Relaxed structures: Fm-3m RbF(100) on Pm-3m ScF3(110)

3 cells of RbF(100) on 2 of ScF3(110), with [011] along [001]; the film is strained by +2.0% and −3.8% in the plane and +0.6% along its normal. The learned potential PET-MAD placed the film on the substrate, for up to three pairs of terminations. DFT then relaxed up to 6 Å on each side of the interface, with the rest of the substrate held and the rest of the film rigid, and the same atoms of each slab alone.

The interface (63 F, 21 Rb and 14 Sc atoms), relaxed in r2SCAN+rVV10:
98
Lattice="4.0316 0 0 0 11.403 0 0 0 51.84" pbc="T T F"
F 0 0.717 6.596
F 0 6.419 6.596
Sc 0.005 0.013 8.284
F 2.02 5.467 8.314
Sc 0.005 5.714 8.284
F 2.02 11.169 8.314
F 4.031 4.084 9.515
F 4.031 9.786 9.515
F 0.001 1.382 9.689
F 0.001 7.084 9.689
Sc 0.003 2.854 11.075
F 2.018 2.85 11.101
Sc 0.003 8.555 11.075
F 2.018 8.552 11.101
F 0 1.425 12.492
F 0 4.276 12.492
F 0 7.127 12.492
F 0 9.978 12.492
Sc 0 0 13.917
F 2.016 0 13.917
Sc 0 5.702 13.917
F 2.016 5.702 13.917
F 0 1.425 15.343
F 0 4.276 15.343
F 0 7.127 15.343
F 0 9.978 15.343
Sc 0 2.851 16.768
F 2.016 2.851 16.768
Sc 0 8.552 16.768
F 2.016 8.552 16.768
F 0 1.425 18.193
F 0 4.276 18.193
F 0 7.127 18.193
F 0 9.978 18.193
Sc 0 0 19.619
F 2.016 0 19.619
Sc 0 5.702 19.619
F 2.016 5.702 19.619
F 0 1.425 21.044
F 0 4.276 21.044
F 0 7.127 21.044
F 0 9.978 21.044
Sc 0.001 2.841 22.445
F 2.017 2.896 22.478
Sc 0.002 8.532 22.511
F 2.017 8.599 22.542
F 0.002 1.17 23.541
F 0.003 6.912 23.722
F 0.002 4.071 24.029
F 0.003 9.763 24.16
Sc 0.005 0.163 25.252
Sc 0.004 5.62 25.335
F 2.02 11.399 25.291
F 2.02 5.505 25.45
F 0.006 1.923 26.067
F 0.005 7.259 26.347
Rb 2.021 9.042 26.955
F 0.004 4.663 27.135
F 0.004 10.863 27.104
Rb 2.022 2.636 27.589
Rb 2.019 6.278 28.5
F 0.004 8.194 28.83
Rb 0.004 10.809 30.142
F 2.021 1.769 30.217
Rb 0.005 3.402 31.148
F 2.02 5.326 31.055
Rb 0.004 7.468 31.323
F 2.02 9.33 31.274
Rb 2.02 1.646 33.971
F 0.004 3.546 33.971
Rb 2.02 5.447 33.971
F 0.004 7.347 33.971
Rb 2.02 9.248 33.971
F 0.004 11.148 33.971
F 2.02 1.646 36.782
Rb 0.004 3.546 36.782
F 2.02 5.447 36.782
Rb 0.004 7.347 36.782
F 2.02 9.248 36.782
Rb 0.004 11.148 36.782
Rb 2.02 1.646 39.592
F 0.004 3.546 39.592
Rb 2.02 5.447 39.592
F 0.004 7.347 39.592
Rb 2.02 9.248 39.592
F 0.004 11.148 39.592
F 2.023 1.654 42.43
Rb 0.012 3.555 42.397
F 2.023 5.455 42.43
Rb 0.012 7.356 42.397
F 2.023 9.256 42.43
Rb 0.012 11.157 42.397
Rb 2.019 1.647 45.217
F 0.003 3.547 45.159
Rb 2.019 5.448 45.217
F 0.003 7.348 45.159
Rb 2.019 9.249 45.217
F 0.003 11.149 45.159

The strained slab of Fm-3m RbF(100) alone (21 F and 21 Rb atoms), relaxed in r2SCAN+rVV10:
42
Lattice="4.0316 0 0 0 11.403 0 0 0 30.24" pbc="T T F"
Rb 2.018 1.644 6.684
F 0.002 3.545 6.742
Rb 2.018 5.445 6.684
F 0.002 7.346 6.742
Rb 2.018 9.246 6.684
F 0.002 11.147 6.742
F 2.017 1.645 9.476
Rb 0.002 3.544 9.507
F 2.017 5.446 9.476
Rb 0.002 7.345 9.507
F 2.017 9.247 9.476
Rb 0.002 11.146 9.507
Rb 2.018 1.642 12.311
F 0.003 3.543 12.311
Rb 2.018 5.443 12.311
F 0.003 7.344 12.311
Rb 2.018 9.244 12.311
F 0.003 11.145 12.311
F 2.018 1.642 15.121
Rb 0.003 3.543 15.121
F 2.018 5.443 15.121
Rb 0.003 7.344 15.121
F 2.018 9.244 15.121
Rb 0.003 11.145 15.121
Rb 2.018 1.642 17.931
F 0.003 3.543 17.931
Rb 2.018 5.443 17.931
F 0.003 7.344 17.931
Rb 2.018 9.244 17.931
F 0.003 11.145 17.931
Rb 0.01 3.551 20.737
Rb 0.01 7.352 20.737
Rb 0.01 11.153 20.737
F 2.021 1.65 20.77
F 2.021 5.451 20.77
F 2.021 9.252 20.77
F 0.002 3.544 23.498
F 0.002 7.345 23.498
F 0.002 11.146 23.498
Rb 2.018 1.644 23.556
Rb 2.018 5.445 23.556
Rb 2.018 9.246 23.556
